Relaxed structures: amorphous Bi58Hf18Ti5Te19 oxide

A learned potential made each cell by melting and quenching, and DFT then relaxed it at 0 K.

A cell of the glass, with its volume free (Bi22Hf7O65Te7Ti2), relaxed in r2SCAN+rVV10:
103
Lattice="11.9798 0 0 0 11.9798 0 0 0 11.9798" pbc="T T T"
O 4.326 7.389 0.407
Hf 4.16 11.265 0.387
O 10.501 7.234 0.529
O 1.056 7.352 0.523
Hf 6.63 1.986 0.754
Bi 10.049 10.139 0.782
O 7.188 3.967 0.873
Bi 5.39 5.242 0.938
O 5.993 0 1.12
Hf 2.829 8.431 1.082
Bi 6.208 8.354 1.081
O 3.117 0.591 1.585
O 4.863 2.729 1.624
O 10.774 0.099 1.658
Te 2.998 2.482 1.675
O 4.185 9.743 1.787
O 10.362 3.615 2.002
Te 11.749 7.352 1.98
O 11.713 9.292 1.971
O 8.618 10.012 2.383
O 0.849 5.405 2.518
O 7.64 1.875 2.578
O 6.155 6.639 2.596
Bi 8.406 3.875 2.848
O 3.658 5.038 2.808
O 2.2 7.771 2.887
O 0.65 1.657 3.046
Te 0.038 11.896 3.099
Bi 7.054 11.659 3.163
Ti 2.378 6.005 3.495
O 6.258 9.584 3.564
Bi 11.66 3.857 3.684
Bi 7.947 8.458 4.119
O 5.136 0.212 4.473
O 10.823 0.054 4.561
O 10.292 5.455 4.594
Bi 4.281 8.944 4.617
O 2.66 10.791 4.647
O 9.682 2.876 4.687
Bi 5.515 5.572 4.742
Te 3.355 0.509 4.906
O 7.399 4.333 5.114
O 1.48 5.346 5.092
O 3.564 6.721 5.071
O 6.23 7.545 5.134
O 7.928 0.251 5.36
Bi 10.853 7.376 5.728
Hf 9.707 1.249 5.81
O 1.574 8.158 6.003
O 7.992 9.596 6
Bi 6.271 2.166 6.298
Bi 9.132 4.558 6.265
O 8.845 6.907 6.453
Te 1.954 6.407 6.617
O 4.815 9.45 6.641
O 3.444 0.415 6.804
Bi 0.934 10.172 6.829
Ti 7.75 11.186 6.92
O 11.135 1.869 7.026
O 8.248 2.406 7.02
O 5.905 5.738 6.975
O 0.03 6.166 7.069
Bi 6.898 7.738 7.328
O 11.214 8.904 7.326
O 6.279 0.275 7.435
O 9.293 11.899 7.612
O 5.614 3.094 8.127
Bi 4.395 10.881 8.124
O 2.296 10.125 8.522
O 11.843 11.164 8.472
O 7.18 10.088 8.681
Hf 10.936 0.946 8.798
Bi 0.091 3.949 8.936
Hf 5.793 5.03 8.869
O 4.151 6.398 8.985
Bi 10.204 9.472 9.125
O 2.252 4.321 9.189
O 7.157 6.561 9.232
Bi 7.675 2.105 9.472
O 0.513 1.922 9.627
O 1.508 6.948 9.628
O 9.905 2.575 9.67
O 7.497 4.159 9.745
O 10.078 7.345 9.681
Bi 3.818 2.299 10.019
Te 2.931 5.766 10.259
Bi 1.325 11.013 10.333
O 4.659 4.39 10.495
O 11.854 9.206 10.487
Te 7.123 10.745 10.477
O 3.471 0.114 10.629
O 10.465 0.039 10.682
O 11.596 5.06 10.656
Bi 8.515 5.904 10.739
Hf 11.795 7.07 10.729
O 5.755 1.803 10.884
O 5.454 10.077 11.041
O 8.122 9.393 11.26
O 8.351 1.628 11.713
Bi 10.453 1.917 11.786
O 2.52 9.958 11.831
O 2.67 2.829 11.859
O 6.899 6.613 11.966

A cell of the glass, with its volume free (Bi22Hf7O65Te7Ti2), relaxed in r2SCAN+rVV10:
103
Lattice="11.7483 0 0 0 11.7483 0 0 0 11.7483" pbc="T T T"
O 3.749 9.892 0.121
O 2.212 5.17 0.153
Bi 10.814 11.507 0.319
O 1.431 8.004 0.511
Bi 5.711 1.184 0.697
Bi 0.302 4.022 0.729
O 7.806 6.628 0.668
O 10.577 9.215 0.735
O 3.474 1.062 0.937
O 8.216 1.556 1.056
Bi 3.863 7.949 1.292
O 5.024 5.511 1.39
O 1.236 10.732 1.363
Bi 7.531 8.544 1.584
O 6.13 11.302 1.948
Hf 0.372 8.782 1.983
O 0.083 1.285 2.308
Bi 3.876 3.987 2.34
O 5.566 2.61 2.459
O 5.573 8.613 2.469
O 10.41 4.711 2.777
O 11.204 7.299 3.016
Bi 9.309 2.631 3.147
O 2.2 8.499 3.054
Te 1.164 0.023 3.162
O 11.632 10.306 3.4
Te 5.115 10.684 3.42
O 8.173 7.824 3.451
O 1.93 5.028 3.789
O 7.718 3.855 3.98
O 7.887 1.147 4.112
Te 10.974 5.81 4.151
O 4.774 0.568 4.331
O 4.502 4.351 4.34
O 6.64 10.361 4.486
Bi 6.037 2.358 4.573
Bi 7.012 5.727 4.736
O 9.237 10.094 4.763
O 0.315 0.423 4.959
O 10.39 2.788 5.031
O 9.269 6.173 5.031
Te 2.114 8.035 4.977
O 2.304 2.574 5.063
O 3.972 8.023 5.119
Ti 8.912 8.277 5.051
Te 2.646 4.413 5.402
O 1.587 9.778 5.392
Hf 11.224 10.293 5.61
Hf 8.131 11.6 5.623
O 10.715 8.294 5.706
Hf 0.389 2.173 5.936
O 7.596 8.036 6.313
O 0.862 4.188 6.423
Bi 5.273 9.387 6.429
O 6.874 4.866 6.637
O 9.913 11.546 6.64
O 8.034 1.808 6.735
Te 9.133 3.352 6.878
O 6.819 11.077 7.112
O 2.17 7.861 7.262
O 10.67 2.407 7.529
O 1.234 1.313 7.597
O 0.128 10.154 7.594
O 3.757 10.486 7.579
Bi 11.37 6.921 7.68
Bi 3.609 1.111 7.934
O 5.452 7.884 8.015
Bi 3.649 6.384 8.324
Ti 7.423 7.601 8.285
O 9.328 7.399 8.387
O 10.666 5.013 8.487
Bi 2.011 9.559 8.555
Bi 11.11 0.201 8.672
Bi 6.268 4.02 8.715
O 5.736 1.724 8.773
O 3.13 3.235 8.754
Bi 0.771 3.605 8.763
O 8.452 3.555 8.79
Bi 7.34 0.343 8.953
O 1.609 5.638 8.98
O 7.063 6.171 9.438
O 7.439 8.972 9.43
O 0.015 7.931 9.634
O 3.287 0.318 9.842
O 3.031 7.704 9.89
Bi 5.225 9.468 10.125
O 9.827 10.637 10.131
O 4.555 5.321 10.166
Bi 9.359 5.385 10.172
Bi 9.739 8.606 10.488
O 10.267 1.503 10.71
O 6.324 11.276 10.706
O 0.678 11.431 10.651
Hf 1.372 6.73 10.757
Bi 3.41 3.52 10.859
O 1.283 2.864 10.954
O 6.869 3.983 10.998
Te 8.58 2.315 11.127
O 11.413 5.625 11.21
Hf 6.189 5.851 11.515
O 5.595 7.873 11.528
Hf 2.549 11.471 11.588
O 9.624 3.776 11.733

A cell of the glass, with its volume free (Bi22Hf6O63Te7Ti2), relaxed in r2SCAN+rVV10:
100
Lattice="11.8528 0 0 0 11.8528 0 0 0 11.8528" pbc="T T T"
Bi 10.677 0.163 0.244
Te 1.677 7.245 0.153
Te 5.071 2.998 0.344
Hf 1.823 3.549 0.339
Bi 2.883 0.18 0.442
O 8.277 11.209 0.604
O 10.684 9.807 0.94
O 3.886 4.359 0.959
Bi 7.229 5.94 1.137
O 4.806 7.051 1.06
O 6.617 3.846 1.166
O 0.401 7.148 1.506
Bi 5.037 9.046 1.512
O 2.32 1.913 1.562
O 7.312 8.923 1.832
O 1.177 4.227 2.163
Bi 10.594 5.26 2.198
O 9.831 7.537 2.296
O 2.825 10.971 2.325
O 9.161 0.885 2.614
Te 11.006 8.985 2.575
O 11.833 1.483 2.779
O 8.483 5.382 2.791
Bi 7.879 10.915 2.766
Bi 3.926 5.678 2.965
O 5.993 5.56 3.22
Hf 1.666 2.679 3.335
O 9.634 9.991 3.503
O 9.817 3.34 3.626
O 3.738 8.331 3.618
O 3.459 3.647 3.847
Te 10.342 1.577 3.915
Bi 7.253 3.817 3.85
Te 2.953 11.138 4.207
O 2.851 1.19 4.326
O 10.686 5.917 4.31
Bi 8.747 7.139 4.512
O 1.176 10.728 4.571
O 5.727 1.243 4.807
O 0.572 2.96 5.01
Hf 4.302 2.535 5.377
O 8.055 5.174 5.419
O 3.98 6.292 5.422
Bi 0.39 6.841 5.503
Te 3.871 8.146 5.468
O 5.673 3.992 5.605
O 10.52 8.113 5.578
O 5.719 8.522 5.6
O 8.2 2.207 5.955
O 7.725 10.94 6.361
Bi 0.516 0.064 6.544
Hf 6.748 0.89 6.534
O 2.644 11.581 6.619
O 2.729 3.009 6.66
Ti 0.883 3.404 6.769
Bi 9.307 3.838 6.755
O 0.188 5.101 6.786
O 8.144 7.744 6.757
Bi 6.208 5.611 6.87
O 5.225 11.197 7.163
O 5.06 1.922 7.28
O 11.301 2.348 7.359
Bi 6.731 9.342 7.356
O 0.18 7.521 7.614
O 11.672 10.232 7.571
Bi 10.103 8.516 7.659
O 7.766 4.547 8.142
Te 3.786 0.046 8.159
O 4.558 5.185 8.376
O 7.536 1.108 8.49
Bi 9.501 11.725 8.635
Bi 3.684 3.209 8.774
O 1.325 3.589 8.787
O 0.674 0.577 8.866
O 3.217 10.222 8.87
Bi 0.119 5.906 9.11
O 9.904 6.758 9.185
O 10.352 4.098 9.301
O 4.778 8.062 9.309
Hf 11.592 2.417 9.49
Bi 0.785 10.319 9.693
O 7.923 10.652 9.743
Hf 8.728 5.318 9.884
O 5.085 11.543 9.928
O 9.911 1.335 10.155
O 7.002 6.343 10.249
Ti 4.545 9.627 10.221
Bi 4.915 6.174 10.318
O 10.541 10.624 10.307
Bi 6.941 0.591 10.449
O 5.6 3.613 10.506
O 0.634 7.807 10.561
O 3.241 2.55 11.067
O 0.261 2.664 11.395
O 1.598 5.442 11.368
O 6.064 9.474 11.389
Bi 8.239 9.245 11.6
O 3.418 9.541 11.594
O 0.965 11.518 11.66
O 9.059 5.261 11.84

A cell of the glass, with its volume free (Bi22Hf7O65Te7Ti2), relaxed in r2SCAN+rVV10:
103
Lattice="11.6981 0 0 0 11.6981 0 0 0 11.6981" pbc="T T T"
O 3.756 3.521 0.101
Bi 10.211 11.108 0.141
O 8.064 5.502 0.356
Bi 2.298 10.092 0.635
Te 5.654 9.58 0.914
Bi 1.489 2 0.983
O 8.204 10.327 0.995
O 6.571 7.945 1.092
O 4.558 0.989 1.305
O 9.462 1.329 1.303
O 0.668 11.68 1.273
O 4.368 6.048 1.546
Bi 1.727 6.375 1.532
O 1.154 8.653 1.638
Bi 7.291 0.851 1.817
O 4.053 8.974 1.801
Te 7.864 5.224 2.198
O 7.587 3.117 2.31
Bi 4.325 3.949 2.293
O 9.715 4.602 2.4
O 0.119 2.596 2.614
O 2.295 4.435 2.674
O 10.588 9.665 2.666
O 6.118 10.288 2.661
O 0.055 6.583 2.886
Bi 8.364 9.557 2.988
Te 4.168 0.459 3.129
Bi 9.665 2.575 3.106
O 8.713 6.747 3.16
O 2.962 1.942 3.3
Te 4.629 7.252 3.254
Bi 11.272 11.647 3.35
O 2.739 7.19 3.391
Bi 0.668 8.673 3.743
O 8.446 11.636 3.671
O 5.641 1.323 3.834
O 1.551 10.899 3.826
O 4.614 5.457 4.125
Hf 10.355 5.874 4.138
Hf 1.447 3.247 4.171
O 11.661 4.441 4.768
O 0.581 1.709 5.246
O 11.135 10.405 5.223
O 8.975 4.571 5.263
O 4.431 7.842 5.254
O 10.684 7.275 5.527
O 2.726 3.757 5.663
Te 7.156 4.884 5.905
Bi 3.394 5.779 5.926
Bi 5.538 9.504 5.906
Bi 7.481 0.939 6.022
O 3.516 10.588 6.062
Bi 1.288 11.401 6.06
O 6.777 3.084 6.283
Bi 9.497 9.364 6.35
O 9.609 1.413 6.569
O 7.062 8.084 6.612
Bi 11.074 2.929 6.786
O 5.065 5.022 6.915
O 5.461 0.583 7.018
O 2.824 1.123 7.547
Bi 4.535 2.822 7.45
O 8.248 10.942 7.477
O 7.821 5.273 7.664
Bi 11.05 6.464 7.67
Ti 3.977 11.353 7.711
O 10.763 10.316 7.83
O 0.136 1.248 7.91
O 9.436 7.813 7.944
O 0.752 7.931 8.041
O 5 9.62 8.014
Hf 7.467 7.161 8.254
Hf 9.947 0.418 8.441
O 7.673 1.404 8.471
O 2.098 10.696 8.603
O 5.646 6.96 9.027
O 10.027 2.805 9.058
O 0.719 4.3 9.147
Bi 3.675 7.982 9.147
Hf 0.466 9.525 9.249
Hf 1.623 0.938 9.307
Bi 6.876 11.281 9.41
O 4.693 0.232 9.509
O 2.942 2.719 9.489
O 5.482 3.075 9.463
O 11.648 11.412 9.947
Bi 7.557 2.905 9.953
O 10.357 6.18 9.964
O 3.291 5.881 10.147
O 8.99 0.082 10.201
O 7.935 7.66 10.25
Te 11.119 3.754 10.419
Ti 2.503 4.322 10.426
O 10.527 8.938 10.505
O 1.818 8.875 10.62
O 0.335 2.094 10.756
Hf 4.455 1.73 10.88
O 4.638 8.352 10.998
O 2.65 0.7 11.071
O 6.568 1.351 11.145
Te 9.581 7.405 11.16
Bi 5.699 6.473 11.269
O 1.154 4.446 11.684

A cell of the glass, with its volume free (Bi22Hf7O65Te8Ti), relaxed in r2SCAN+rVV10:
103
Lattice="11.9352 0 0 0 11.9352 0 0 0 11.9352" pbc="T T T"
Bi 3.336 11.429 0.022
O 4.997 4.083 0.357
O 6.221 11.492 0.419
O 9.493 8.228 0.546
Bi 10.531 0.308 0.567
O 11.344 2.844 0.587
O 8.366 2.407 0.773
O 8.278 5.506 0.784
O 2.162 4.005 0.932
O 0.306 7.797 0.888
Hf 1.322 6.05 1.003
Te 3.836 2.92 1.411
O 3.247 9.098 1.359
O 5.111 7.37 1.453
O 1.611 11.8 1.666
Te 9.835 6.969 1.936
Bi 6.49 5.691 2.07
Bi 0.53 9.866 2.103
O 5.427 1.988 2.304
O 2.74 6.688 2.518
O 10.465 10.855 2.503
Bi 0.034 3.075 2.622
O 0.53 5.133 2.709
O 8.079 7.191 2.699
O 4.201 4.194 2.85
Te 3.892 8.255 2.965
Bi 8.409 2.201 3.083
O 9.99 3.502 3.237
O 2.679 2.072 3.339
O 10.534 8.131 3.272
Te 2.788 0.173 3.443
O 7.123 3.815 3.647
O 2.242 8.985 3.858
Bi 2.695 5.087 4.064
O 1.111 11.688 4.252
Bi 5.463 2.715 4.442
O 6.344 6.668 4.504
Bi 10.003 10.079 4.451
O 3.696 6.926 4.792
O 7.843 9.152 4.75
O 9.595 0.306 4.938
Te 8.086 7.301 4.954
O 3.353 0.094 5.378
O 7.326 1.751 5.605
O 4.495 4.514 5.554
Bi 1.722 7.778 5.601
O 0.23 9.408 5.777
Hf 1.669 10.968 6.154
Ti 8.645 0.759 6.369
Bi 5.135 6.41 6.452
Bi 5.744 11.223 6.539
O 2.815 9.277 6.607
O 9.779 8.317 6.826
O 7.531 7.05 6.873
O 0.852 4.352 7.296
O 2.883 6.159 7.292
O 11.918 11.313 7.295
O 7.848 11.322 7.354
Bi 3.106 4.056 7.536
O 5.319 1.08 7.595
Te 11.431 3.09 7.712
Hf 11.392 9.288 7.734
O 9.46 1.318 7.91
Te 9.524 6.738 7.906
O 5.192 9.751 7.948
O 2.518 11.497 7.93
O 5.347 4.679 8.209
Bi 6.76 2.662 8.44
O 0.756 1.89 8.463
O 11.267 7.313 8.57
O 1.222 9.092 8.733
Hf 3.288 9.796 8.849
Bi 3.517 1.271 8.991
Bi 6.487 8.22 9.218
O 10.362 10.229 9.187
O 10.931 3.832 9.345
Bi 1.956 6.645 9.347
O 3.775 7.853 9.373
Hf 8.93 11.75 9.377
O 8.675 7.314 9.463
Bi 0.425 11.827 9.457
O 3.064 4.633 9.682
O 7.514 1.184 9.907
O 5.13 2.544 9.916
O 7.661 10.061 9.936
O 4.258 11.468 9.869
O 10.557 0.809 10.319
O 7.156 4.011 10.338
Hf 5.128 4.726 10.308
O 2.115 0.933 10.848
O 5.556 6.585 10.75
O 2.814 9.627 10.907
Bi 0.804 3.413 10.969
Bi 11.103 8.521 11.072
O 5.674 9.205 11.064
Bi 9.052 4.077 11.411
O 0.178 5.404 11.431
O 2.693 6.603 11.544
Hf 4.111 8.001 11.64
O 8.788 11.405 11.576
Bi 6.476 1.679 11.758
Te 7.323 10.051 11.87
O 11.691 10.443 11.931

A cell of the glass, with its volume free (Bi22Hf7O65Te7Ti2), relaxed in r2SCAN+rVV10:
103
Lattice="11.8724 0 0 0 11.8724 0 0 0 11.8724" pbc="T T T"
Hf 2.691 7.157 0.129
O 10.384 11.692 0.096
Hf 6.695 7.018 0.256
O 0.566 1.392 0.365
O 8.64 7.68 0.389
Te 4.757 9.521 0.442
Hf 6.824 1.671 0.455
O 5.098 2.738 0.645
Bi 11.183 5.93 0.813
O 1.15 10.675 0.802
O 9.146 4.965 0.881
Bi 2.832 1.567 1.007
O 11.018 8.927 1.106
Bi 8.993 9.692 1.183
O 3.578 5.453 1.287
O 6.331 8.969 1.42
Te 11.721 0.018 1.608
O 7.218 0.125 1.635
O 3.58 8.6 1.641
O 1.362 6.938 1.728
O 4.311 11.088 1.797
O 10.433 1.912 1.891
O 0.359 4.328 1.931
O 6.815 5.974 2.022
O 7.341 3.186 2.08
Bi 5.034 4.101 2.285
Ti 8.275 4.654 2.397
O 1.512 0.581 2.663
O 3.083 2.996 2.657
Bi 2.5 10.287 2.823
Bi 2.046 5.259 2.92
O 10.552 6.553 2.898
Bi 11.571 8.458 3.214
O 9.384 9.15 3.322
Bi 6.184 11.238 3.253
Te 11.441 2.796 3.366
O 9.943 3.979 3.454
O 5.678 1.426 3.67
Bi 7.181 7.241 4.147
O 8.196 5.426 4.165
O 5.16 6.302 4.395
O 3.399 11.591 4.434
O 8.143 11.534 4.479
Bi 8.299 1.789 4.599
O 10.525 1.661 4.746
Hf 10.405 5.645 4.78
O 2.486 8.86 4.764
Bi 4.009 1.681 4.911
O 11.406 10.092 4.891
O 0.181 4.287 4.96
O 0.306 6.983 4.979
O 2.789 6.184 5.5
Bi 9.401 9.944 5.476
O 9.325 7.286 5.578
Bi 0.553 0.04 5.867
Te 1.743 7.708 6.087
Bi 4.131 10.401 6.192
O 9.615 4.539 6.292
Te 4.772 6.322 6.266
O 4.941 0.578 6.435
O 6.588 7.165 6.355
Bi 1.642 3.994 6.619
O 8.018 1.817 6.676
O 4.031 7.917 6.96
O 2.206 10.808 7.015
O 10.733 11.462 7.075
O 1.268 1.794 7.161
Bi 9.821 2.713 7.501
Bi 8.764 6.277 7.457
O 10.948 6.622 7.722
O 1.638 5.994 7.794
O 0.074 3.999 8.175
O 8.75 8.4 8.425
O 7.619 10.977 8.429
Bi 6.165 0.684 8.544
Bi 6.611 9.095 8.46
O 4.905 10.732 8.484
O 3.005 3.463 8.783
O 8.618 3.814 8.838
Te 0.171 5.764 8.979
Bi 2.689 10.404 9.224
Bi 10.23 11.152 9.171
Bi 1.363 1.937 9.394
O 10.651 1.364 9.646
O 0.441 10.509 9.667
O 2.865 0.503 9.886
O 9.553 6.241 10.074
Ti 8.988 7.965 10.255
Te 3.742 4.157 10.4
O 2.805 5.767 10.452
O 7.118 8.46 10.474
O 10.246 9.171 10.606
O 6.238 0.744 10.737
Hf 8.708 4.457 10.695
O 10.758 3.882 11.042
O 6.953 5.396 11.032
O 0.761 7.356 11.108
O 2.527 9.087 11.214
O 2.433 3.196 11.349
Hf 0.364 9.299 11.335
O 8.476 2.471 11.476
Hf 10.472 2.006 11.571
O 4.789 7.569 11.592
